Relaxed structures from a DFT study of these cases:
- an O vacancy with added N near the interface of amorphous HfO2 on amorphous InGa3Zn2O8
- an O vacancy near the interface of amorphous HfO2 on amorphous InGa3Zn2O8

They can include metastable forms and reference structures, such as a clean host or a free molecule. Learned potentials proposed many of the starting structures, and made any amorphous part.

A periodic cell (Ga30Hf40In10NO159Zn20, charge +1), relaxed in r2SCAN:
260
Lattice="11 0 0 0 11 0 0 0 25.96" pbc="T T T"
Ga 0.871 4.834 0.203
O 0.642 1.326 0.398
Ga 1.816 9.353 0.564
O 4.519 5.716 0.711
O 4.279 10.973 0.672
O 0.509 8.072 0.836
O 10.277 5.823 0.945
O 3.45 8.437 0.905
Zn 4.781 1.867 1.013
In 9.756 2.427 1.115
O 7.699 9.947 1.309
Zn 7.296 0.836 1.723
O 1.836 5.508 1.679
O 7.179 5.849 1.707
Zn 7.079 7.959 1.792
In 9.792 9.795 1.829
O 1.05 10.361 1.952
Ga 1.416 1.284 2.149
Zn 5.73 4.552 2.103
Ga 4.502 9.759 2.103
O 3.168 2.017 2.193
O 6.235 2.602 2.15
Ga 0.51 6.771 2.275
O 9.029 7.769 2.334
O 0.601 3.031 2.391
O 9.342 0.841 2.479
Ga 8.894 5.599 2.533
In 3.471 6.757 2.461
O 8.901 3.713 2.56
Zn 2.639 3.832 2.711
O 5.232 8.065 2.856
O 5.775 0.042 2.986
O 1.717 7.849 3.156
O 4.247 4.9 3.373
O 3.351 10.149 3.493
Zn 7.569 2.843 3.64
O 10.59 5.793 3.56
Zn 4.061 0.994 3.72
Ga 1.508 9.652 3.742
Ga 0.17 4.068 3.895
O 10.308 9.627 3.988
O 1.176 0.75 4.075
O 8.171 6.042 4.287
In 10.086 0.784 4.512
In 9.056 7.94 4.493
Ga 6.746 10.64 4.476
O 1.905 4.272 4.57
Ga 5.44 7.874 4.716
O 7.097 8.874 4.691
O 8.017 0.97 4.938
O 3.472 6.897 4.878
O 10.24 2.96 5.034
O 6.599 3.552 5.094
Ga 3.475 5.048 5.169
O 3.684 1.97 5.27
Ga 7.208 5.183 5.547
O 1.617 9.313 5.603
O 5.888 6.427 5.72
O 5.868 0.229 5.984
In 1.904 1.247 6.024
Ga 2.754 8.017 6.133
Zn 5.064 2.895 6.171
O 4.569 8.685 6.349
O 9.723 7.9 6.462
O 10.811 0.324 6.557
Zn 0.006 9.315 6.681
Ga 7.451 1.102 6.771
Ga 10.439 3.393 6.805
O 4.08 4.523 6.847
Ga 4.732 10.374 7.12
O 1.054 2.656 7.317
O 10.521 5.143 7.298
O 7.923 5.192 7.274
O 3.027 0.021 7.403
Zn 5.646 7.224 7.416
O 6.307 2.319 7.572
O 9.085 2.307 7.569
Ga 9.111 6.611 7.622
O 2.025 7.429 7.715
O 8.307 10.75 7.791
Ga 9.927 0.62 8.214
Zn 0.921 5.878 8.27
O 7.388 7.641 8.252
O 5.765 10.4 8.628
In 7.691 3.602 8.662
O 0.373 9.835 8.663
Ga 4.208 4.662 8.779
O 4.538 6.643 8.887
Ga 7.435 9.421 8.867
Ga 2.183 10.339 8.9
Zn 1.759 2.656 9.027
Zn 5.457 1.531 9.176
O 3.762 2.868 9.155
O 10.187 6.908 9.213
Ga 2.841 7.39 9.454
O 6.015 4.614 9.607
O 2.351 5.471 9.602
O 3.452 9.176 9.562
O 1.943 0.774 9.984
O 9.91 1.015 10.048
Ga 10.703 8.697 10.012
O 7.178 2.039 10.068
O 8.932 9.335 10.14
In 6.331 6.649 10.179
O 8.857 4.171 10.438
O 6.415 8.84 10.507
O 1.322 7.857 10.606
Ga 9.544 5.885 10.68
Ga 4.849 9.896 10.665
O 4.847 0.72 10.798
O 1.109 3.147 10.761
Ga 8.301 0.928 11.004
Zn 0.484 0.45 11.159
In 3.311 2.003 11.208
O 8.141 6.867 11.219
Ga 1.826 4.814 11.396
Zn 7.178 3.483 11.501
O 3.518 4.034 11.69
O 10.966 5.336 11.69
Ga 7.944 8.808 11.708
O 5.054 6.7 11.838
O 0.06 9.617 11.874
In 10.241 3.152 11.994
O 7.707 10.686 12.221
O 4.457 9.379 12.374
O 8.312 2.121 12.491
Ga 4.718 5.08 12.501
Ga 1.109 8.063 12.5
O 10.94 1.302 12.831
O 2.09 6.352 12.824
O 2.785 0.955 12.93
O 6.221 4.14 12.948
Zn 5.653 8.073 13.149
O 1.277 3.739 13.333
O 10.558 7.414 13.416
O 7.555 8.267 13.415
Zn 10.315 10.416 13.471
Zn 3.432 10.238 13.642
O 9.694 4.202 13.806
Hf 0.24 5.528 13.858
Hf 7.391 0.862 14.053
Hf 1.526 1.958 14.084
O 2.066 8.639 14.083
O 4.284 5.268 14.353
Zn 8.878 7.419 14.524
O 5.686 2.054 14.683
Hf 3.167 6.948 14.692
O 8.861 10.692 14.748
O 4.896 7.992 14.935
Hf 5.725 4.045 15.012
O 0.471 10.774 15.07
O 6.074 10.668 15.215
O 8.43 2.158 15.335
O 1.655 5.677 15.361
O 2.981 2.428 15.519
O 7.322 5.115 15.518
O 3.251 10.601 15.544
O 10.067 5.948 15.619
O 0.348 2.189 15.743
Hf 9.09 4.095 15.784
Hf 9.897 0.846 16.109
Hf 4.584 1.004 16.107
O 7.928 7.806 16.202
Hf 1.544 9.466 16.153
Hf 6.199 8.94 16.335
O 2.705 7.689 16.594
O 0.001 8.082 16.748
O 5.418 3.983 16.993
Hf 1.766 2.935 17.149
O 10.892 4.095 17.072
Hf 0.65 6.158 17.051
O 5.465 7.326 17.451
O 10.157 10.388 17.509
O 5.934 1.278 17.602
O 8.35 4.323 17.704
Hf 6.864 5.818 17.682
Hf 9.153 8.515 17.749
O 4.942 9.813 17.831
O 7.506 9.755 17.835
O 9.47 1.827 17.899
O 3.468 1.894 17.919
O 2.19 9.993 17.942
O 2.148 4.762 18.001
Hf 3.738 8.164 18.341
O 1.015 1.672 18.54
O 8.263 6.89 18.685
Hf 5.197 2.924 18.764
Hf 9.942 3.647 18.892
O 10.763 5.759 18.921
O 1.877 7.407 19.114
Hf 6.411 10.994 19.176
Hf 10.111 0.419 19.257
Hf 2.689 0.476 19.338
N 5.569 5.38 19.321
O 4.226 6.151 19.388
O 10.196 8.426 19.526
O 6.872 2.287 19.757
Hf 1.732 5.484 19.908
O 4.641 0.933 19.985
O 3.346 9.389 20.091
O 8.353 10.842 20.093
O 8.763 4.557 20.236
O 0.807 10.758 20.212
O 0.65 3.846 20.313
O 9.806 2.082 20.485
O 4.192 3.441 20.461
Hf 9.468 6.502 20.458
Hf 1.024 8.73 20.507
O 6.153 9.764 20.892
O 2.358 1.617 21.128
Hf 4.764 5.307 21.299
O 0.409 6.766 21.279
O 8.071 7.689 21.314
Hf 7.681 3.192 21.353
Hf 0.532 2.243 21.567
O 2.71 5.7 21.643
Hf 8.099 9.641 21.794
Hf 4.416 9.064 21.872
O 10.252 9.464 21.925
Hf 4.222 2.004 22.01
O 6.681 4.848 21.965
O 5.305 7.191 22.004
O 2.289 8.461 22.16
O 6.258 2.117 22.511
O 9.149 5.685 22.464
O 4.253 10.969 22.531
O 4.228 3.944 22.934
Hf 7.261 6.668 22.942
O 8.766 2.754 23.004
O 0.508 3.467 23.124
Hf 1.633 6.778 23.075
O 0.421 0.918 23.244
O 7.182 8.7 23.464
O 8.655 10.753 23.484
Hf 10.648 10.132 23.734
Hf 9.669 4.373 23.898
O 3.168 1.698 24.024
O 0.336 8.191 23.963
O 4.283 8.919 24.02
Hf 7.12 2.183 24.441
O 5.801 5.952 24.435
O 3.112 6.337 24.375
O 0.325 5.78 24.514
Hf 3.925 10.852 24.574
O 6.079 0.297 24.711
Hf 1.279 2.159 24.683
O 8.482 6.585 24.72
Hf 4.145 4.459 24.833
O 8.016 3.947 25.046
O 1.926 10.288 24.961
Hf 7.492 9.926 25.145
Hf 4.634 7.442 25.347
O 5.428 2.979 25.42
Hf 10.198 7.344 25.401
O 10.68 3.482 25.532
O 2.333 3.803 25.496
O 9.595 9.396 25.489
Zn 7.194 5.499 25.806
O 8.229 1.288 25.905
O 6.298 8.354 25.957

A periodic cell (Ga30Hf40In10NO159Zn20, charge +1), relaxed in r2SCAN:
260
Lattice="11 0 0 0 11 0 0 0 25.96" pbc="T T T"
O 6.254 8.423 0.014
Ga 0.83 4.828 0.192
O 0.652 1.327 0.381
Ga 1.804 9.338 0.571
O 4.503 5.717 0.709
O 4.29 10.984 0.676
O 10.256 5.807 0.949
O 0.485 8.068 0.858
O 3.441 8.438 0.913
Zn 4.799 1.877 1.01
In 9.758 2.433 1.096
O 7.704 9.968 1.311
Zn 7.306 0.851 1.714
O 1.821 5.506 1.666
O 7.169 5.836 1.694
Zn 7.076 7.958 1.767
In 9.797 9.794 1.821
O 1.059 10.364 1.953
Ga 1.419 1.282 2.139
O 6.249 2.602 2.144
Zn 5.732 4.553 2.116
Ga 4.51 9.757 2.102
O 3.171 2.022 2.183
Ga 0.51 6.766 2.281
O 9.007 7.765 2.329
O 0.598 3.029 2.373
O 9.351 0.851 2.468
Ga 8.884 5.603 2.529
In 3.465 6.753 2.466
O 8.91 3.714 2.559
Zn 2.628 3.835 2.698
O 5.229 8.056 2.86
O 5.772 0.044 2.98
O 1.719 7.845 3.16
O 4.239 4.896 3.371
O 3.354 10.146 3.492
Zn 7.586 2.835 3.644
O 10.583 5.795 3.562
Zn 4.054 0.992 3.715
Ga 1.513 9.649 3.745
Ga 0.156 4.061 3.881
O 10.308 9.621 3.976
O 1.178 0.747 4.075
O 8.16 6.043 4.28
In 10.088 0.775 4.505
In 9.054 7.939 4.49
Ga 6.744 10.634 4.465
O 1.893 4.266 4.557
Ga 5.441 7.866 4.719
O 7.094 8.87 4.696
O 8.016 0.965 4.929
O 3.462 6.886 4.889
O 10.24 2.953 5.028
O 6.594 3.55 5.082
Ga 3.458 5.038 5.171
O 3.675 1.962 5.27
Ga 7.204 5.18 5.541
O 1.62 9.305 5.608
O 5.881 6.419 5.726
O 5.861 0.224 5.971
In 1.904 1.225 6.031
Ga 2.754 8.007 6.148
Zn 5.058 2.893 6.158
O 4.571 8.673 6.355
O 9.724 7.894 6.461
O 10.811 0.304 6.557
Zn 0.018 9.297 6.704
Ga 7.437 1.093 6.762
Ga 10.447 3.391 6.798
O 4.064 4.511 6.851
Ga 4.741 10.363 7.117
O 1.05 2.635 7.322
O 10.531 5.138 7.297
O 7.929 5.188 7.263
O 3.036 0.006 7.415
Zn 5.651 7.214 7.425
O 9.079 2.306 7.547
O 6.294 2.315 7.562
Ga 9.115 6.606 7.622
O 2.034 7.422 7.739
O 8.299 10.741 7.779
Ga 9.911 0.627 8.189
Zn 0.926 5.866 8.287
O 7.388 7.631 8.26
In 7.687 3.598 8.641
O 5.768 10.397 8.625
O 0.407 9.799 8.679
Ga 4.2 4.655 8.783
O 4.534 6.632 8.896
Ga 7.435 9.412 8.867
Ga 2.204 10.33 8.921
Zn 1.756 2.65 9.037
Zn 5.441 1.515 9.167
O 3.757 2.87 9.188
O 10.192 6.892 9.217
Ga 2.84 7.377 9.487
O 6.014 4.606 9.61
O 2.347 5.461 9.632
O 3.453 9.165 9.624
O 1.953 0.778 9.989
O 9.906 0.99 10.015
O 7.177 2.019 10.032
Ga 10.722 8.675 10.027
O 8.944 9.304 10.139
In 6.303 6.641 10.208
O 8.854 4.165 10.417
O 6.408 8.835 10.512
O 1.058 3.157 10.745
Ga 9.528 5.877 10.675
O 1.324 7.819 10.65
Ga 4.85 9.895 10.718
O 4.841 0.721 10.803
Ga 8.31 0.933 10.986
Zn 0.474 0.438 11.128
In 3.308 1.997 11.245
O 8.123 6.852 11.226
Zn 7.122 3.46 11.441
Ga 1.779 4.788 11.424
O 10.926 5.356 11.737
Ga 7.942 8.786 11.698
O 3.476 4.029 11.754
O 4.993 6.753 11.853
O 0.085 9.596 11.897
In 10.196 3.175 12.003
O 7.72 10.668 12.185
O 8.27 2.13 12.467
Ga 4.655 5.133 12.525
O 4.513 9.45 12.458
Ga 1.126 8.05 12.552
O 10.852 1.286 12.759
O 2.705 0.949 12.938
O 6.233 4.248 12.858
O 2.078 6.338 12.902
Zn 5.643 8.085 13.212
O 1.177 3.719 13.317
O 7.555 8.264 13.416
O 10.571 7.414 13.503
Zn 10.338 10.422 13.464
Zn 3.42 10.267 13.708
O 9.624 4.212 13.86
Hf 0.226 5.514 13.916
Hf 7.36 0.777 13.998
Hf 1.388 1.897 14.088
O 2.091 8.647 14.139
O 5.638 1.986 14.369
O 4.353 5.27 14.41
Zn 8.886 7.46 14.534
O 8.899 10.651 14.723
Hf 3.167 6.936 14.783
Hf 5.835 3.972 14.883
O 4.92 7.968 15.022
O 0.587 10.971 15.037
O 6.096 10.646 15.227
O 8.282 2.114 15.338
O 1.644 5.643 15.422
O 2.764 2.357 15.522
O 0.023 2.42 15.614
O 3.315 10.638 15.62
O 7.376 4.966 15.671
O 10.051 5.861 15.717
Hf 9.232 3.921 15.812
Hf 4.595 1.186 15.999
Hf 9.854 0.858 16.089
O 7.905 7.751 16.235
Hf 1.541 9.555 16.218
Hf 6.146 8.979 16.416
O 5.146 3.302 16.61
O 2.711 7.705 16.654
O 0.018 8.059 16.661
Hf 0.647 6.164 17.125
Hf 1.771 2.985 17.185
O 10.866 4.082 17.239
O 10.402 10.377 17.333
Hf 7.173 6.032 17.506
O 5.894 1.013 17.551
O 5.507 7.095 17.571
Hf 9.274 8.594 17.7
O 7.636 9.818 17.733
O 9.454 1.706 17.917
O 8.29 4.167 17.947
O 3.459 1.946 17.954
O 2.159 4.818 18.032
O 5.043 9.54 18.032
O 2.189 10.06 17.982
O 0.994 1.665 18.462
Hf 3.72 7.986 18.479
Hf 5.459 2.71 18.599
N 6.932 4.35 18.698
O 8.476 6.981 18.723
Hf 10.056 3.464 19.043
O 10.764 5.791 19.005
O 1.706 7.493 19.061
Hf 10.236 0.222 19.235
Hf 6.512 10.881 19.239
Hf 2.778 0.513 19.307
O 10.327 8.92 19.416
O 7.037 1.882 19.71
O 3.876 6.287 19.714
Hf 1.734 5.591 19.945
O 4.704 0.912 19.973
O 3.315 9.363 20.128
O 8.445 10.713 20.09
O 0.731 3.819 20.297
O 10.012 1.878 20.442
O 0.971 10.916 20.371
O 4.975 3.543 20.477
O 8.974 4.406 20.46
Hf 9.481 6.378 20.565
Hf 1.075 8.83 20.558
O 2.55 1.883 20.965
O 6.196 9.756 20.956
Hf 7.329 3.316 21.134
O 0.381 6.855 21.287
O 8.151 7.708 21.329
Hf 4.621 5.407 21.422
Hf 0.665 2.13 21.507
O 2.552 5.52 21.796
Hf 8.186 9.659 21.819
O 6.639 5.09 21.852
Hf 4.414 9.099 21.895
Hf 4.295 2.01 22.002
O 10.35 9.487 21.956
O 5.264 7.239 22.069
O 2.323 8.428 22.204
O 4.224 0.011 22.528
O 6.246 2.12 22.506
O 9.149 5.792 22.607
O 8.589 2.859 22.793
O 4.214 3.966 22.931
Hf 7.258 6.757 23.001
O 0.488 3.383 23.076
Hf 1.599 6.777 23.131
O 0.549 0.879 23.219
O 7.159 8.778 23.452
O 8.731 10.769 23.511
Hf 9.69 4.239 23.75
Hf 10.72 10.14 23.787
O 3.203 1.73 24.039
O 0.334 8.192 24.011
O 4.286 8.955 24.036
Hf 7.14 2.217 24.391
O 5.794 5.959 24.444
O 3.112 6.356 24.386
O 0.286 5.767 24.513
Hf 3.941 10.878 24.595
O 6.092 0.325 24.693
Hf 1.299 2.17 24.674
O 8.354 6.808 24.832
Hf 4.142 4.471 24.863
O 8.066 3.964 24.994
O 1.929 10.282 24.972
Hf 7.518 9.964 25.151
O 5.453 3.009 25.407
Hf 10.164 7.329 25.419
Hf 4.631 7.465 25.358
O 10.666 3.462 25.481
O 2.321 3.822 25.492
O 9.628 9.432 25.529
Zn 7.23 5.483 25.791
O 8.234 1.309 25.872

A periodic cell (Ga30Hf40In10NO159Zn20, charge +1), relaxed in r2SCAN:
260
Lattice="11 0 0 0 11 0 0 0 25.96" pbc="T T T"
O 6.3 8.443 0.004
Ga 0.853 4.864 0.209
O 0.62 1.349 0.357
Ga 1.816 9.364 0.558
O 4.298 0.007 0.66
O 4.493 5.755 0.726
O 0.572 8.031 0.803
O 3.459 8.477 0.917
Zn 4.774 1.909 0.993
O 10.266 5.843 0.968
In 9.713 2.466 1.073
O 7.693 9.991 1.345
Zn 7.277 0.876 1.74
O 1.828 5.508 1.696
O 7.17 5.88 1.712
Zn 7.08 7.986 1.782
In 9.779 9.841 1.841
O 1.019 10.373 1.929
Ga 1.385 1.304 2.121
O 6.225 2.623 2.142
Zn 5.727 4.584 2.122
Ga 4.502 9.779 2.099
O 3.147 2.032 2.168
Ga 0.504 6.779 2.283
O 9.041 7.799 2.324
O 0.576 3.041 2.375
O 9.335 0.892 2.469
O 8.881 3.731 2.548
Ga 8.891 5.614 2.527
In 3.462 6.773 2.468
Zn 2.63 3.844 2.703
O 5.226 8.078 2.867
O 5.759 0.06 2.998
O 1.702 7.866 3.163
O 4.242 4.899 3.377
O 3.328 10.174 3.467
Zn 7.57 2.856 3.641
O 10.583 5.802 3.574
Zn 4.04 1.015 3.698
Ga 1.495 9.671 3.737
Ga 0.166 4.072 3.89
O 10.303 9.649 3.991
O 1.167 0.756 4.063
O 8.158 6.055 4.279
In 10.081 0.803 4.512
In 9.063 7.945 4.489
Ga 6.737 10.636 4.476
O 1.901 4.265 4.566
Ga 5.453 7.863 4.72
O 7.102 8.872 4.689
O 8.014 0.96 4.943
O 3.465 6.887 4.875
O 10.226 2.966 5.027
O 6.596 3.55 5.093
Ga 3.471 5.038 5.173
O 3.686 1.956 5.274
Ga 7.215 5.178 5.546
O 1.627 9.322 5.604
O 5.886 6.414 5.726
O 5.875 0.203 6.002
In 1.916 1.203 6.022
Ga 2.757 8.013 6.128
Zn 5.068 2.879 6.175
O 4.578 8.664 6.356
O 9.737 7.88 6.456
O 10.815 0.308 6.562
Zn 0.01 9.301 6.683
Ga 7.454 1.073 6.779
Ga 10.453 3.376 6.8
O 4.081 4.507 6.85
Ga 4.752 10.343 7.14
O 1.07 2.634 7.299
O 10.539 5.124 7.293
O 7.941 5.166 7.268
Zn 5.661 7.201 7.429
O 3.047 10.992 7.411
O 6.312 2.296 7.576
O 9.098 2.288 7.566
Ga 9.126 6.589 7.618
O 2.05 7.402 7.716
O 8.313 10.722 7.8
Ga 9.926 0.607 8.212
Zn 0.945 5.849 8.263
O 7.41 7.61 8.251
In 7.702 3.575 8.659
O 0.398 9.783 8.664
O 5.78 10.358 8.655
Ga 4.215 4.63 8.785
O 4.562 6.614 8.906
Ga 7.463 9.379 8.883
Ga 2.202 10.294 8.9
Zn 1.782 2.61 9.006
Zn 5.462 1.511 9.191
O 3.779 2.832 9.158
O 10.207 6.871 9.211
Ga 2.861 7.355 9.457
O 6.029 4.575 9.614
O 2.378 5.429 9.596
O 3.47 9.14 9.581
O 1.955 0.735 9.971
O 9.915 0.973 10.045
Ga 10.729 8.649 10.013
O 7.198 1.991 10.06
In 6.334 6.603 10.213
O 8.96 9.284 10.155
O 8.876 4.13 10.436
O 6.448 8.789 10.52
O 1.345 7.803 10.614
O 1.13 3.097 10.741
Ga 9.571 5.843 10.677
Ga 4.887 9.861 10.663
O 4.855 0.688 10.815
Ga 8.312 0.88 11.017
Zn 0.496 0.398 11.138
In 3.301 1.959 11.218
O 8.162 6.812 11.225
Ga 1.846 4.752 11.389
Zn 7.185 3.429 11.491
O 3.543 3.989 11.697
O 0.001 5.296 11.674
Ga 7.979 8.737 11.728
O 5.082 6.652 11.893
O 0.095 9.571 11.888
In 10.244 3.119 11.978
O 7.74 10.616 12.231
O 4.527 9.346 12.383
O 8.289 2.067 12.501
Ga 4.715 5.035 12.549
Ga 1.126 8 12.505
O 10.898 1.249 12.785
O 2.138 6.288 12.847
O 2.726 0.89 12.913
O 6.247 4.103 12.943
Zn 5.691 8.041 13.199
O 1.282 3.672 13.298
O 10.58 7.345 13.402
O 7.607 8.187 13.447
Zn 10.325 10.38 13.461
Zn 3.401 10.176 13.577
O 9.715 4.179 13.783
Hf 0.283 5.479 13.857
Hf 7.385 0.765 14.062
Hf 1.452 1.881 14.081
O 2.081 8.58 14.082
O 4.359 5.187 14.427
Zn 8.853 7.211 14.535
O 5.663 2.001 14.678
Hf 3.184 6.871 14.723
O 8.901 10.638 14.749
Hf 5.874 3.988 14.987
O 4.921 7.894 14.982
O 0.552 10.893 15.076
O 6.083 10.566 15.205
O 8.368 2.097 15.336
O 7.496 5.066 15.404
O 1.688 5.594 15.388
O 2.891 2.323 15.495
O 3.306 10.482 15.493
O 0.135 2.373 15.63
O 10.124 5.887 15.621
Hf 9.322 3.93 15.801
Hf 4.55 0.93 16.042
Hf 9.894 0.835 16.097
Hf 1.558 9.46 16.14
O 7.842 7.596 16.275
Hf 6.12 8.873 16.423
O 2.668 7.641 16.609
O 10.963 8.104 16.683
O 5.666 4.091 17.048
Hf 1.812 3.028 17.133
Hf 0.726 6.222 17.094
O 0.011 4.137 17.152
Hf 7.092 5.871 17.358
O 5.971 1.129 17.488
O 10.156 10.393 17.495
O 8.474 4.359 17.641
O 5.464 7.154 17.562
O 3.546 1.92 17.832
Hf 9.176 8.5 17.767
O 7.523 9.705 17.788
O 9.521 1.88 17.86
O 4.94 9.68 17.898
O 2.172 10.107 17.863
O 2.238 4.843 18.039
O 1.078 1.73 18.445
Hf 3.693 8.047 18.453
Hf 5.36 2.743 18.628
O 8.251 6.874 18.706
Hf 10.002 3.697 18.94
O 10.748 5.807 18.92
O 1.669 7.524 18.977
Hf 10.128 0.454 19.232
Hf 6.47 10.934 19.197
Hf 2.708 0.515 19.272
O 10.163 8.478 19.53
O 6.995 1.987 19.68
O 3.85 6.532 19.812
O 4.657 0.949 19.93
Hf 1.799 5.644 19.94
N 5.67 4.25 20.071
O 3.258 9.451 20.076
O 8.425 10.76 20.055
O 8.73 4.569 20.245
O 0.834 10.846 20.191
O 4.29 3.568 20.29
O 0.697 3.933 20.292
O 9.907 2.097 20.437
Hf 9.473 6.535 20.467
Hf 1.003 8.808 20.523
O 6.169 9.814 20.938
O 2.421 1.789 21.012
Hf 7.41 3.325 21.221
O 0.435 6.848 21.256
O 8.091 7.756 21.33
Hf 0.573 2.324 21.525
Hf 4.707 5.484 21.456
O 2.587 5.551 21.802
Hf 8.149 9.697 21.823
Hf 4.369 9.11 21.858
O 10.309 9.531 21.929
Hf 4.191 2.014 22.03
O 5.339 7.308 22.095
O 6.688 5.028 22.188
O 2.303 8.46 22.154
O 4.184 0.014 22.505
O 6.183 2.146 22.457
O 9.233 5.803 22.462
O 8.596 2.922 22.907
O 4.235 3.981 22.924
Hf 7.329 6.759 22.998
O 0.429 3.501 23.116
Hf 1.603 6.789 23.103
O 0.495 0.955 23.197
O 7.287 8.786 23.528
O 8.722 10.842 23.498
Hf 10.695 10.192 23.756
Hf 9.616 4.41 23.868
O 3.162 1.745 23.998
O 0.299 8.227 23.959
O 4.295 8.982 24.014
Hf 7.114 2.23 24.384
O 3.132 6.401 24.37
O 0.328 5.819 24.541
O 5.803 6.009 24.502
O 6.061 0.348 24.644
Hf 3.922 10.895 24.576
Hf 1.256 2.224 24.661
Hf 4.144 4.52 24.846
O 8.507 6.512 24.75
O 1.921 10.302 24.954
O 8.059 3.894 25.148
Hf 7.519 10.042 25.176
O 5.424 3.025 25.394
Hf 10.194 7.383 25.418
Hf 4.652 7.505 25.355
O 10.671 3.517 25.511
O 2.329 3.848 25.48
O 9.618 9.442 25.529
Zn 7.186 5.457 25.823
O 8.184 1.259 25.864
